Relaxed structures from a DFT study of these cases:
- an O vacancy with added N near the interface of amorphous SiO2 on amorphous InGaZnO4 (model 2)
- an O vacancy near the interface of amorphous SiO2 on amorphous InGaZnO4 (model 2)

They can include metastable forms and reference structures, such as a clean host or a free molecule. Learned potentials proposed many of the starting structures, and made any amorphous part.

A periodic cell (Ga20In20NO149Si35Zn20, net moment 1 μB), relaxed in HSE06:
245
Lattice="11 0 0 0 11 0 0 0 26.7144" pbc="T T T"
In 8.171 5.636 0.014
O 6.888 1.374 0.105
O 1.288 6.976 0.099
Zn 8.89 1.123 0.187
In 0.015 9.114 0.207
O 3.577 9.079 0.207
Zn 10.585 3.387 0.531
O 7.157 3.876 0.567
O 6.654 6.891 0.821
Zn 5.772 0.086 0.885
O 6.793 9.477 0.903
O 9.656 10.575 0.975
Ga 2.53 10.527 1.108
Zn 0.135 6.095 1.527
Zn 2.792 7.698 1.587
O 9.352 2.426 1.704
Zn 2.25 2.589 1.667
O 3.971 6.17 1.724
O 4.176 0.118 1.813
O 1.476 9.18 1.831
O 0.841 4.076 1.889
O 9.176 5.602 1.91
O 1.509 0.869 2.039
N 10.122 8.159 2.033
Zn 10.433 0.842 2.436
In 8.391 9.408 2.394
In 7.887 3.546 2.685
In 5.626 6.896 2.711
O 1.403 6.678 2.937
O 3.277 3.274 3.079
In 2.914 5.277 3.276
O 6.538 2.172 3.449
O 4.083 8.473 3.365
Ga 4.616 10.204 3.437
O 8.888 0.049 3.532
O 7.482 7.767 3.498
Ga 0.441 8.201 3.527
O 6.889 5.236 3.604
Ga 8.688 6.232 3.665
O 6.418 10.32 3.735
In 0.221 3.642 3.851
Zn 1.8 0.548 4.016
Zn 4.683 2.365 4
O 0.22 1.66 4.228
O 9.299 4.236 4.3
O 3.716 0.483 4.439
Ga 7.305 0.822 4.472
O 4.447 6.178 4.485
O 0.627 9.836 4.513
O 10.14 7.017 4.586
O 1.595 4.666 5.143
Zn 10.038 0.141 5.164
Zn 6.859 8.779 5.158
Ga 5.853 5.152 5.272
Ga 3.681 7.733 5.355
O 1.794 7.796 5.515
O 4.642 3.657 5.573
O 8.622 1.46 5.664
O 4.959 9.072 5.876
O 8.319 9.659 6.111
O 6.138 1 6.212
Ga 2.865 3.668 6.176
In 0.306 6.363 6.208
O 6.631 6.771 6.15
O 2.54 1.855 6.438
In 9.093 3.327 6.392
O 7.122 4.261 6.371
Ga 1.1 9.458 6.373
In 4.216 0.176 6.5
O 0.075 0.016 6.844
O 3.897 6.791 7.021
O 9.58 5.334 7.111
Zn 6.175 2.75 7.234
O 2.662 9.934 7.247
Zn 7.857 0.453 7.299
Ga 7.761 5.855 7.308
Ga 0.958 1.505 7.398
O 10.944 3.046 7.377
Zn 5.496 7.8 7.441
O 10.89 8.373 7.465
Ga 9.07 8.887 7.57
O 2.862 4.197 7.919
O 8.065 2.326 8.127
O 1.061 6.121 8.233
O 8.256 7.433 8.333
Ga 2.977 6.031 8.376
O 4.429 0.641 8.592
Zn 0.01 4.506 8.678
O 8.376 10.158 8.781
Zn 3.329 2.535 8.856
O 5.425 3.111 8.981
O 7.196 5.298 9.042
O 5.43 8.787 9.018
O 1.65 1.476 9.107
In 3.546 9.74 9.144
Ga 0.647 7.868 9.245
O 2.558 7.793 9.567
Ga 8.595 2.73 9.815
O 4.19 5.827 9.809
Ga 8.71 6.216 9.81
Ga 5.659 4.698 9.894
O 9.489 4.414 10.142
O 0.464 9.602 10.074
Zn 9.804 10.605 10.051
O 9.944 1.538 10.196
O 10.316 7.106 10.252
In 7.022 8.993 10.277
In 5.304 1.394 10.38
Ga 0.678 2 10.539
O 3.723 2.678 10.836
O 1.037 3.81 10.872
O 3.461 10.567 11.044
O 7.349 2.177 11.103
Ga 3.68 7.105 11.146
O 7.856 7.165 11.164
O 6.079 10.671 11.28
O 8.69 9.759 11.531
Ga 2.742 3.91 11.671
O 5.944 4.778 11.724
In 1.559 10.121 11.746
Zn 10.57 4.691 11.924
O 5.282 7.894 11.873
O 0.909 1.111 12.117
O 2.99 5.681 12.238
In 9.636 7.97 12.239
O 2.691 8.269 12.302
In 7.598 0.418 12.441
Zn 6.913 3.416 12.675
In 4.38 9.668 12.729
O 10.751 6.327 12.847
In 6.668 6.45 12.755
Zn 1.437 7.063 13.182
O 0.288 9.071 13.299
O 2.604 3.425 13.445
O 6.183 1.857 13.497
O 10.337 3.465 13.625
O 8.069 4.731 13.577
O 8.143 7.585 13.828
O 2.42 10.5 13.798
O 8.929 0.666 13.883
In 0.955 2.119 13.891
O 5.578 10.494 14.16
In 3.454 5.093 14.265
O 5.266 6.224 14.408
Si 1.121 9.862 14.48
Si 9.171 4.084 14.598
Si 5.605 0.997 14.75
O 0.145 0.063 15.004
O 2.164 6.508 15.082
O 4.158 1.545 15.243
Si 9.51 10.946 15.165
Si 8.152 8.083 15.364
O 8.995 9.444 15.377
O 8.321 2.998 15.455
O 4.02 8.235 15.629
O 1.637 2.456 15.737
Si 5.289 7.235 15.707
O 1.432 8.918 15.748
O 9.857 4.989 15.783
O 6.586 8.152 15.798
O 6.589 1.13 16.043
Si 2.513 7.772 16.049
Si 3.158 2.411 16.144
O 3.857 3.988 16.165
O 9.168 0.741 16.519
Si 7.978 1.823 16.497
O 8.806 7.178 16.511
O 5.088 6.216 16.952
Si 9.383 5.807 17.1
Si 4.65 4.74 17.422
O 2.532 7.511 17.628
O 3.162 1.939 17.678
O 5.92 3.883 17.828
O 8.254 5.018 17.946
O 7.947 2.378 18.012
O 10.528 6.188 18.18
O 0.759 0.768 18.467
Si 7.384 3.792 18.514
O 3.658 4.824 18.666
Si 2.038 1.754 18.813
Si 2.575 7.911 19.19
O 1.421 3.166 19.292
O 9.898 9.76 19.336
O 2.98 9.449 19.448
Si 10.88 0.042 19.63
Si 10.857 6.544 19.729
O 1.138 7.515 19.785
O 2.927 1.064 19.984
O 3.657 7.045 20
O 7.311 3.807 20.121
Si 3.802 5.457 20.155
O 9.93 1.115 20.409
O 0.128 5.137 20.502
O 9.722 7.418 20.502
Si 2.595 10.588 20.541
Si 1.268 3.995 20.67
Si 9.331 8.978 20.683
O 0.999 10.519 20.693
O 5.248 5.244 20.764
O 2.653 4.756 21.037
O 7.75 9.019 21.08
Si 6.478 4.418 21.364
O 0.987 2.897 21.82
Si 9.413 0.58 21.856
O 9.865 9.977 21.908
O 7.8 0.497 22.01
O 3.288 10.423 21.96
O 7.386 5.439 22.191
O 5.854 3.234 22.267
Si 7.309 9.965 22.352
O 5.724 9.807 22.457
O 10.036 1.549 22.979
Si 4.438 10.555 23.061
Si 0.459 2.292 23.207
O 4.888 1.064 23.405
O 9.618 4.973 23.426
O 8.803 7.362 23.437
Si 8.24 5.837 23.494
Si 5.288 2.603 23.62
O 7.928 9.693 23.843
O 1.376 1.22 24.019
O 3.918 3.31 24.179
O 0.472 3.497 24.272
O 0.918 6.025 24.408
O 3.884 9.863 24.4
Si 10.76 4.905 24.538
Si 8.905 8.572 24.503
O 6.42 2.819 24.768
O 7.441 5.562 24.838
O 3.16 7.344 24.955
O 10.352 9.007 24.989
Si 4.006 8.641 25.443
Si 2.045 6.328 25.537
O 5.595 8.29 25.487
Si 1.17 1.224 25.64
Si 3.426 3.463 25.706
O 2.756 4.9 25.939
O 8.191 8.047 25.91
O 10.725 1.753 26.139
O 10.145 4.911 26.064
O 2.322 2.332 26.243
O 1.528 10.773 26.234
Si 6.297 2.843 26.387
Si 6.729 8.208 26.609
O 4.697 3.094 26.676

A periodic cell (Ga20In20NO149Si35Zn20, net moment 1 μB), relaxed in HSE06:
245
Lattice="11 0 0 0 11 0 0 0 26.7144" pbc="T T T"
O 1.397 6.902 0.048
O 6.903 1.273 0.107
O 3.524 9.093 0.124
In 10.953 9.157 0.051
Zn 8.908 1.109 0.212
O 7.147 3.783 0.521
Zn 10.596 3.409 0.577
O 6.753 6.83 0.718
Zn 5.863 0.002 1.027
O 6.86 9.384 0.961
O 9.716 10.59 1.015
Ga 2.518 10.556 1.123
Zn 2.763 7.637 1.294
N 9.993 7.854 1.452
O 9.401 2.369 1.725
Zn 2.25 2.668 1.685
Zn 0.113 6.245 1.657
O 4.196 0.013 1.838
O 4.053 6.312 1.757
O 1.477 9.179 1.822
O 0.831 4.18 1.921
O 9.006 5.317 1.984
O 1.589 0.923 2.093
In 8.582 9.23 2.339
Zn 10.493 0.812 2.457
In 5.821 6.709 2.62
In 7.904 3.481 2.658
O 3.398 3.403 2.971
O 1.503 6.793 2.969
In 2.972 5.371 3.319
O 6.57 2.082 3.403
O 7.501 7.699 3.467
Ga 4.521 10.278 3.537
O 8.908 10.869 3.564
O 6.827 5.14 3.664
Ga 8.662 6.09 3.718
Ga 1.554 8.548 3.656
O 3.475 8.789 3.756
O 6.328 10.248 3.775
In 0.174 3.718 3.855
Zn 4.75 2.463 3.981
Zn 1.885 0.814 4.183
O 0.183 1.723 4.209
O 9.237 4.135 4.367
O 3.813 0.685 4.496
Ga 7.314 0.727 4.45
O 4.511 6.363 4.463
O 10.002 6.882 4.625
O 0.884 10.035 4.595
O 1.598 4.703 5.112
Zn 6.888 8.731 5.14
Zn 10.074 0.173 5.155
Ga 5.803 5.205 5.327
O 4.568 3.753 5.526
Ga 3.706 7.808 5.49
O 8.608 1.419 5.636
O 1.768 7.831 5.566
O 5.022 9.101 5.976
O 8.286 9.643 6.144
Ga 2.812 3.684 6.172
In 0.221 6.417 6.181
O 6.639 6.782 6.184
O 6.152 1.022 6.255
O 2.432 1.871 6.36
In 9.048 3.305 6.391
O 7.069 4.265 6.416
In 4.259 0.182 6.537
Ga 1.087 9.537 6.459
O 0.014 0.049 6.899
O 3.928 6.785 7.063
O 9.544 5.321 7.182
Zn 7.857 0.429 7.29
Zn 6.201 2.735 7.301
Ga 7.743 5.84 7.346
O 2.685 9.942 7.274
Ga 0.916 1.546 7.422
O 10.905 3.07 7.372
Zn 5.549 7.808 7.504
O 10.871 8.402 7.483
Ga 9.044 8.883 7.596
O 2.852 4.193 7.92
O 8.075 2.312 8.138
O 1.045 6.141 8.198
Ga 2.954 6.028 8.391
O 8.223 7.44 8.373
O 4.411 0.656 8.618
Zn 10.933 4.557 8.637
O 8.369 10.162 8.81
Zn 3.328 2.563 8.895
O 5.416 3.108 9.019
O 1.647 1.508 9.11
O 7.176 5.302 9.084
O 5.418 8.777 9.084
In 3.546 9.741 9.178
Ga 0.641 7.867 9.254
O 2.551 7.786 9.568
Ga 8.6 2.729 9.828
O 4.161 5.809 9.831
Ga 8.698 6.219 9.838
Ga 5.642 4.696 9.93
O 0.481 9.611 10.076
Zn 9.817 10.609 10.056
O 9.953 1.542 10.209
O 9.481 4.418 10.162
O 10.311 7.11 10.261
In 7.04 9.001 10.301
In 5.288 1.385 10.419
Ga 0.683 2.017 10.557
O 3.717 2.681 10.869
O 1.043 3.814 10.915
O 7.352 2.18 11.113
O 3.469 10.583 11.069
Ga 3.68 7.102 11.162
O 7.858 7.17 11.196
O 6.089 10.669 11.305
O 8.71 9.764 11.548
Ga 2.742 3.919 11.703
O 5.92 4.78 11.759
In 1.56 10.126 11.764
Zn 10.57 4.697 11.933
O 5.274 7.885 11.906
O 0.918 1.114 12.129
O 2.987 5.691 12.266
In 9.638 7.973 12.266
O 2.684 8.276 12.297
In 7.619 0.426 12.447
Zn 6.909 3.414 12.684
In 6.669 6.45 12.782
In 4.381 9.663 12.751
O 10.752 6.331 12.859
Zn 1.442 7.062 13.192
O 0.295 9.072 13.319
O 6.195 1.844 13.501
O 2.616 3.43 13.475
O 10.335 3.461 13.624
O 8.07 4.733 13.573
O 2.432 10.493 13.814
O 8.951 0.674 13.887
In 0.958 2.128 13.903
O 8.144 7.59 13.85
O 5.579 10.485 14.182
In 3.468 5.104 14.284
O 5.28 6.229 14.439
Si 1.131 9.861 14.499
Si 9.17 4.084 14.594
Si 5.612 0.992 14.758
O 0.159 0.067 15.018
O 2.169 6.517 15.085
O 4.167 1.554 15.236
Si 9.523 10.953 15.173
Si 8.161 8.092 15.385
O 8.999 9.455 15.386
O 8.316 3.002 15.452
O 1.642 2.457 15.749
Si 5.299 7.241 15.737
O 4.027 8.238 15.651
O 9.861 4.991 15.77
O 6.599 8.154 15.834
O 1.44 8.923 15.771
O 6.597 1.128 16.05
Si 3.169 2.418 16.14
Si 2.519 7.771 16.064
O 3.865 3.995 16.17
O 9.179 0.753 16.523
Si 7.983 1.827 16.499
O 8.835 7.189 16.521
O 5.089 6.223 16.979
Si 9.402 5.805 17.092
Si 4.657 4.74 17.433
O 2.534 7.483 17.637
O 3.186 1.942 17.671
O 5.935 3.885 17.821
O 8.267 5.025 17.937
O 7.96 2.385 18.011
O 10.567 6.158 18.157
O 0.769 0.763 18.406
Si 7.398 3.8 18.508
O 3.667 4.803 18.678
Si 2.04 1.748 18.782
Si 2.579 7.886 19.198
O 9.896 9.745 19.241
O 1.418 3.157 19.266
O 2.984 9.425 19.44
Si 10.868 0.031 19.55
Si 10.865 6.518 19.712
O 1.145 7.489 19.796
O 2.913 1.048 19.957
O 3.66 7.023 20.013
O 7.327 3.819 20.111
Si 3.8 5.433 20.169
O 9.917 1.106 20.323
O 9.707 7.404 20.435
O 0.12 5.112 20.493
Si 2.566 10.575 20.509
Si 9.311 8.966 20.582
O 0.969 10.501 20.626
Si 1.26 3.967 20.655
O 5.242 5.218 20.786
O 7.721 9.011 20.935
O 2.642 4.729 21.037
Si 6.495 4.411 21.363
Si 9.379 0.568 21.761
O 0.98 2.849 21.787
O 9.822 9.963 21.813
O 7.761 0.492 21.866
O 3.212 10.425 21.95
O 7.401 5.439 22.179
Si 7.258 9.959 22.196
O 5.901 3.209 22.258
O 5.671 9.781 22.274
O 10.001 1.517 22.903
Si 4.43 10.521 22.977
Si 0.427 2.243 23.166
O 4.926 1.01 23.329
O 9.653 5.005 23.396
O 8.813 7.388 23.356
Si 8.271 5.861 23.464
Si 5.324 2.539 23.584
O 7.847 9.696 23.696
O 1.322 1.17 24.006
O 3.943 3.227 24.143
O 0.445 3.449 24.227
O 3.916 9.819 24.323
O 0.979 5.957 24.374
Si 8.882 8.642 24.374
Si 10.783 4.875 24.512
O 6.445 2.724 24.747
O 7.49 5.584 24.818
O 10.317 9.168 24.811
O 3.235 7.294 24.9
Si 4.03 8.626 25.391
Si 2.126 6.261 25.477
O 5.615 8.308 25.505
Si 1.135 1.225 25.628
Si 3.455 3.384 25.669
O 8.215 8.144 25.801
O 2.858 4.852 25.897
O 10.175 4.877 26.038
O 10.707 1.772 26.144
O 2.301 2.316 26.214
O 1.484 10.778 26.259
Si 6.304 2.728 26.363
O 4.703 2.97 26.644
Si 6.799 8.196 26.569
In 8.22 5.518 26.708

A periodic cell (Ga20In20NO149Si35Zn20, charge -1), relaxed in HSE06:
245
Lattice="11 0 0 0 11 0 0 0 26.7144" pbc="T T T"
O 6.841 1.357 0.025
In 8.144 5.593 -0.001
O 1.282 7.008 0.089
Zn 8.842 1.193 0.206
O 3.582 9.133 0.166
In 10.932 9.076 0.305
O 7.157 3.844 0.51
Zn 10.549 3.419 0.572
Zn 5.694 0.057 0.738
O 6.651 6.88 0.78
O 6.764 9.49 0.838
O 9.607 10.622 0.946
Ga 2.516 10.565 1.077
Zn 0.223 6.112 1.525
Zn 2.899 7.762 1.634
O 9.329 2.444 1.727
Zn 2.269 2.618 1.675
O 3.927 6.109 1.703
O 4.161 0.207 1.753
O 1.498 9.209 1.827
O 0.84 4.115 1.908
O 9.089 5.424 1.933
O 1.494 0.904 2.021
N 10.035 8.075 2.08
In 8.354 9.509 2.335
Zn 10.436 0.884 2.426
In 5.615 6.827 2.673
In 7.923 3.675 2.796
O 1.439 6.751 2.963
O 3.236 3.273 3.147
O 4.262 8.502 3.058
Ga 9.05 6.816 3.204
In 2.902 5.302 3.306
Ga 4.677 10.223 3.339
O 7.459 7.787 3.422
Ga 0.473 8.323 3.415
O 8.955 0.052 3.55
O 6.596 2.173 3.471
O 6.521 5.087 3.515
O 6.47 10.326 3.728
In 0.242 3.601 3.871
Zn 1.861 0.538 3.993
Zn 4.753 2.43 3.963
O 0.284 1.62 4.257
O 3.765 0.446 4.405
O 9.342 4.022 4.403
Ga 7.349 0.819 4.472
O 0.741 9.829 4.537
O 4.343 6.233 4.567
O 10.229 7.125 4.609
Zn 6.841 8.719 5.114
Zn 10.107 0.16 5.163
O 1.579 4.656 5.182
Ga 5.818 5.144 5.242
O 4.627 3.642 5.61
Ga 3.671 7.633 5.612
O 8.63 1.366 5.728
O 1.839 7.752 5.703
O 4.932 9.013 5.869
O 6.63 6.756 6.131
O 8.249 9.602 6.133
O 6.124 0.987 6.235
Ga 2.852 3.632 6.183
In 0.296 6.339 6.199
In 9.088 3.273 6.39
O 7.116 4.245 6.355
Ga 1.116 9.425 6.403
In 4.218 0.148 6.472
O 2.54 1.815 6.453
O 0.078 10.972 6.871
O 9.594 5.31 7.148
Zn 6.152 2.751 7.22
O 4.006 6.725 7.209
Zn 7.814 0.407 7.304
Ga 7.765 5.816 7.266
O 2.678 9.927 7.278
Ga 0.96 1.467 7.415
O 10.924 2.99 7.42
Zn 5.62 7.788 7.484
O 10.877 8.356 7.501
Ga 9.061 8.858 7.559
O 2.826 4.141 7.94
O 8.041 2.307 8.142
O 1.063 6.103 8.272
O 8.229 7.409 8.322
Ga 2.958 5.953 8.447
O 4.436 0.622 8.603
Zn 10.968 4.5 8.646
O 8.381 10.132 8.795
Zn 3.327 2.482 8.86
O 5.419 3.096 8.99
O 7.171 5.294 9.033
O 5.454 8.787 9.043
O 1.645 1.426 9.133
In 3.565 9.719 9.154
Ga 0.641 7.84 9.256
O 2.557 7.783 9.623
Ga 8.594 2.72 9.811
Ga 8.685 6.206 9.794
Ga 5.652 4.679 9.901
O 4.126 5.738 9.905
Zn 9.821 10.598 10.034
O 0.455 9.57 10.104
O 9.937 1.529 10.224
O 9.473 4.407 10.154
O 10.295 7.088 10.261
In 7.053 9.01 10.277
In 5.317 1.382 10.376
Ga 0.676 1.991 10.548
O 3.719 2.643 10.852
O 1.042 3.789 10.911
O 7.354 2.171 11.116
O 3.467 10.541 11.06
Ga 3.649 7.096 11.18
O 7.846 7.167 11.161
O 6.089 10.664 11.305
O 8.707 9.762 11.543
Ga 2.759 3.902 11.672
O 5.951 4.764 11.737
In 1.563 10.106 11.755
Zn 10.566 4.69 11.913
O 5.258 7.87 11.899
O 0.9 1.091 12.125
In 9.639 7.962 12.226
O 2.949 5.676 12.278
In 7.628 0.426 12.432
O 2.682 8.265 12.357
Zn 6.918 3.405 12.686
In 6.664 6.445 12.749
In 4.388 9.66 12.739
O 10.735 6.316 12.861
Zn 1.422 7.045 13.203
O 0.276 9.069 13.316
O 6.198 1.841 13.513
O 2.644 3.396 13.453
O 10.35 3.452 13.637
O 8.076 4.716 13.595
O 8.139 7.58 13.825
O 2.41 10.514 13.816
O 8.922 0.66 13.911
In 0.98 2.11 13.885
O 5.562 10.479 14.192
In 3.457 5.083 14.27
O 5.274 6.207 14.419
Si 1.115 9.858 14.488
Si 9.184 4.069 14.605
Si 5.611 0.986 14.761
O 0.143 0.053 15.033
O 2.159 6.486 15.101
Si 9.51 10.934 15.184
O 4.168 1.545 15.256
Si 8.151 8.074 15.36
O 8.995 9.432 15.392
O 8.338 2.987 15.475
O 4.02 8.22 15.628
O 1.642 2.455 15.741
Si 5.294 7.226 15.708
O 9.872 4.976 15.792
O 6.586 8.148 15.801
O 1.434 8.907 15.752
Si 2.513 7.759 16.047
O 6.591 1.123 16.059
Si 3.164 2.413 16.145
O 3.863 3.989 16.172
O 9.164 0.722 16.544
Si 7.981 1.811 16.51
O 8.799 7.162 16.506
O 5.102 6.216 16.962
Si 9.387 5.798 17.099
Si 4.654 4.742 17.427
O 2.536 7.498 17.626
O 3.169 1.95 17.682
O 5.919 3.879 17.84
O 8.259 5.008 17.947
O 7.944 2.369 18.025
O 10.526 6.19 18.182
O 0.761 0.786 18.459
Si 7.386 3.787 18.52
O 3.654 4.84 18.664
Si 2.04 1.769 18.811
Si 2.571 7.924 19.178
O 1.429 3.184 19.29
O 9.897 9.772 19.325
O 2.976 9.465 19.41
Si 10.88 0.053 19.618
Si 10.86 6.556 19.728
O 1.131 7.54 19.773
O 2.925 1.076 19.983
O 3.645 7.066 20.005
O 7.317 3.812 20.125
Si 3.808 5.478 20.149
O 9.935 1.13 20.395
O 0.147 5.155 20.505
O 9.724 7.432 20.497
Si 2.596 10.592 20.519
Si 1.282 4.007 20.674
O 5.271 5.29 20.724
Si 9.337 8.994 20.678
O 1.001 10.521 20.673
O 2.673 4.764 21.038
O 7.757 9.035 21.072
Si 6.479 4.45 21.353
Si 9.418 0.602 21.846
O 0.998 2.903 21.812
O 9.874 9.999 21.895
O 3.296 10.394 21.927
O 7.806 0.514 21.993
O 5.811 3.284 22.24
O 7.396 5.47 22.167
Si 7.323 9.982 22.349
O 5.738 9.827 22.445
O 10.033 1.581 22.96
Si 4.441 10.572 23.03
Si 0.46 2.316 23.208
O 4.859 1.096 23.327
O 9.613 4.988 23.415
O 8.821 7.386 23.422
Si 8.245 5.865 23.48
Si 5.247 2.632 23.587
O 7.952 9.713 23.831
O 1.359 1.241 24.025
O 3.872 3.32 24.151
O 0.479 3.533 24.25
O 0.896 6.062 24.395
O 3.897 9.896 24.376
Si 10.752 4.93 24.535
Si 8.92 8.587 24.509
O 6.38 2.838 24.723
O 7.43 5.588 24.809
O 3.131 7.385 24.92
O 10.354 9.009 25.033
O 5.576 8.275 25.449
Si 3.996 8.664 25.414
Si 2.027 6.368 25.524
Si 1.137 1.254 25.651
Si 3.396 3.49 25.686
O 2.743 4.936 25.9
O 8.175 8.05 25.884
O 10.697 1.806 26.13
O 10.138 4.928 26.056
O 2.292 2.372 26.241
O 1.497 10.805 26.231
Si 6.272 2.844 26.348
O 4.672 3.112 26.639
Si 6.713 8.198 26.575

A periodic cell (Ga20In20O150Si35Zn20), relaxed in r2SCAN:
245
Lattice="11 0 0 0 11 0 0 0 26.7144" pbc="T T T"
In 8.33 5.597 0.025
O 3.466 8.986 0.049
O 1.542 6.894 0.063
Zn 8.91 1.28 0.244
O 6.96 1.416 0.27
Zn 10.886 3.363 0.589
O 7.214 3.914 0.604
O 6.905 6.955 0.771
O 6.745 9.509 0.884
O 9.518 10.618 0.97
Ga 2.806 10.438 1.078
O 4.13 0.685 1.206
O 10.527 7.999 1.178
Zn 5.935 0.236 1.425
Zn 0.263 6.105 1.433
Zn 2.88 7.634 1.438
Zn 2.859 2.095 1.657
O 4.11 6.171 1.703
O 9.564 2.461 1.766
O 0.987 4.258 1.935
O 1.521 0.565 1.998
O 9.25 5.56 1.964
Zn 10.48 0.745 2.434
In 8.261 9.445 2.422
O 10.263 8.555 2.505
In 5.851 6.676 2.606
O 3.212 9.301 2.608
In 8.008 3.527 2.686
O 1.544 6.887 2.833
O 3.308 3.202 3.095
In 2.874 5.217 3.136
O 6.281 10.484 3.34
O 6.608 2.192 3.459
O 7.55 7.727 3.526
O 8.868 0.028 3.576
O 6.931 5.172 3.645
Ga 8.816 6.167 3.702
Ga 4.528 9.969 3.696
In 0.283 3.539 3.783
Ga 0.592 8.042 3.911
Zn 1.847 0.389 3.96
Zn 4.758 2.356 4.014
O 0.278 1.542 4.198
O 9.37 4.208 4.347
O 3.761 0.53 4.393
O 4.406 6.165 4.443
Ga 7.296 0.784 4.474
O 0.695 9.786 4.633
O 10.217 6.944 4.697
O 1.616 4.646 5.133
Zn 10.092 0.137 5.177
O 4.846 8.887 5.184
Ga 5.837 5.096 5.266
Zn 6.854 8.459 5.33
O 4.664 3.604 5.63
Ga 3.666 7.497 5.596
O 1.792 7.66 5.576
O 8.637 1.371 5.714
O 8.233 9.563 6.099
O 6.132 0.921 6.166
Ga 2.862 3.664 6.174
O 6.542 6.694 6.217
In 0.329 6.159 6.321
In 9.136 3.252 6.397
O 7.151 4.205 6.354
In 4.115 0.367 6.516
O 2.509 1.851 6.479
Ga 1.129 9.448 6.487
O 0.08 10.991 6.921
Zn 6.183 2.725 7.247
O 9.582 5.237 7.198
O 3.96 6.742 7.222
O 2.812 9.808 7.165
Zn 7.815 0.399 7.315
Ga 7.807 5.781 7.258
Ga 0.938 1.497 7.474
O 10.957 3.037 7.473
O 10.921 8.348 7.513
Ga 9.092 8.875 7.558
O 2.857 4.173 7.936
O 8.033 2.296 8.135
Zn 5.65 7.097 8.119
O 8.31 7.378 8.272
O 1.021 6.072 8.374
Ga 2.898 5.969 8.497
O 4.414 0.637 8.61
Zn 10.986 4.441 8.849
O 8.392 10.14 8.78
Zn 3.325 2.533 8.884
O 5.437 3.058 9.002
O 6.891 5.546 8.976
O 5.508 8.766 8.971
In 3.617 9.689 9.136
O 1.668 1.438 9.171
Ga 0.625 7.872 9.311
O 2.549 7.797 9.616
Ga 8.527 2.699 9.836
Ga 8.653 6.257 9.803
O 4.181 5.843 9.86
Ga 5.574 4.607 9.974
O 0.468 9.62 10.094
Zn 9.81 10.609 10.05
O 9.91 1.546 10.213
O 9.316 4.449 10.166
O 10.282 7.112 10.304
In 7.031 9.048 10.323
In 5.217 1.353 10.471
Ga 0.643 2 10.561
O 3.718 2.805 10.84
O 0.936 3.85 10.831
O 3.506 10.602 11.049
O 7.305 2.177 11.141
Ga 3.648 7.134 11.207
O 7.827 7.193 11.17
O 6.076 10.656 11.373
O 8.717 9.799 11.559
Ga 2.641 3.954 11.686
O 5.91 4.771 11.775
In 1.582 10.153 11.757
Zn 10.472 4.728 11.947
O 5.261 7.904 11.901
O 0.909 1.135 12.138
O 2.916 5.719 12.261
In 9.638 7.995 12.267
O 2.677 8.308 12.358
In 7.628 0.448 12.483
Zn 6.904 3.423 12.711
In 6.659 6.464 12.777
In 4.393 9.689 12.793
O 10.73 6.334 12.905
Zn 1.408 7.096 13.236
O 0.291 9.096 13.346
O 6.188 1.864 13.533
O 2.537 3.45 13.451
O 10.306 3.483 13.617
O 8.063 4.778 13.558
O 8.134 7.628 13.839
O 2.435 10.544 13.828
O 9.003 0.769 13.884
In 0.91 2.124 13.936
O 5.603 10.497 14.243
In 3.434 5.114 14.278
O 5.26 6.246 14.434
Si 1.139 9.891 14.514
Si 9.153 4.124 14.593
Si 5.61 1.015 14.796
O 0.168 0.1 15.046
O 2.153 6.535 15.132
Si 9.525 0.013 15.177
O 4.147 1.569 15.238
Si 8.157 8.137 15.373
O 8.948 9.531 15.361
O 8.278 3.057 15.452
Si 5.288 7.258 15.734
O 4.023 8.268 15.652
O 1.628 2.506 15.772
O 9.858 5.026 15.763
O 6.6 8.156 15.843
O 1.444 8.959 15.795
O 6.585 1.179 16.097
Si 3.16 2.443 16.148
Si 2.519 7.802 16.096
O 3.871 4.014 16.169
O 9.184 0.816 16.529
Si 7.979 1.886 16.518
O 8.887 7.262 16.502
O 5.07 6.25 16.988
Si 9.414 5.862 17.079
Si 4.648 4.763 17.441
O 3.193 1.967 17.68
O 2.552 7.553 17.681
O 5.934 3.924 17.847
O 8.253 5.112 17.927
O 7.991 2.459 18.025
O 10.596 6.186 18.139
O 0.766 0.775 18.371
Si 7.41 3.871 18.517
O 3.647 4.81 18.682
Si 2.023 1.773 18.768
O 1.376 3.179 19.239
O 9.891 9.762 19.181
Si 2.59 7.906 19.259
Si 10.852 0.054 19.511
O 3 9.436 19.564
Si 10.856 6.535 19.706
O 1.145 7.493 19.836
O 2.879 1.085 19.961
O 3.67 7.011 20.048
O 7.362 3.89 20.123
Si 3.777 5.414 20.188
O 9.895 1.127 20.285
O 9.67 7.42 20.388
O 0.07 5.12 20.491
Si 9.267 8.983 20.506
Si 1.212 3.971 20.641
O 0.928 10.529 20.619
Si 2.528 10.63 20.562
O 5.198 5.139 20.835
O 7.66 9.049 20.791
O 2.593 4.729 21.037
Si 6.507 4.407 21.394
Si 9.341 0.58 21.716
O 7.716 0.529 21.772
O 0.933 2.836 21.76
O 9.75 9.964 21.763
O 5.549 9.872 22.034
Si 7.146 10.004 22.026
O 3.108 10.599 22.044
O 7.364 5.471 22.224
O 6.017 3.165 22.3
O 9.973 1.496 22.888
Si 4.422 10.57 22.957
Si 0.405 2.225 23.15
O 8.798 7.422 23.312
O 5.043 0.986 23.416
O 9.636 5.021 23.433
Si 8.266 5.897 23.486
O 7.632 9.675 23.549
Si 5.431 2.527 23.644
O 1.324 1.157 23.976
O 4.031 3.215 24.146
O 0.437 3.439 24.209
Si 8.759 8.74 24.241
O 3.985 9.773 24.276
O 0.959 5.992 24.373
Si 10.799 4.874 24.519
O 10.184 9.403 24.547
O 6.526 2.762 24.83
O 3.257 7.252 24.784
O 7.522 5.674 24.875
Si 4.05 8.562 25.323
Si 2.159 6.26 25.442
O 5.615 8.201 25.491
Si 1.223 1.196 25.607
Si 3.507 3.391 25.66
O 2.821 4.819 25.824
O 8.226 8.326 25.752
O 10.261 4.854 26.079
O 10.798 1.728 26.176
O 2.4 2.255 26.17
O 1.527 10.704 26.204
Si 6.354 2.835 26.453
Si 6.808 8.283 26.55
In 10.771 9.519 26.464
O 4.759 3.163 26.683
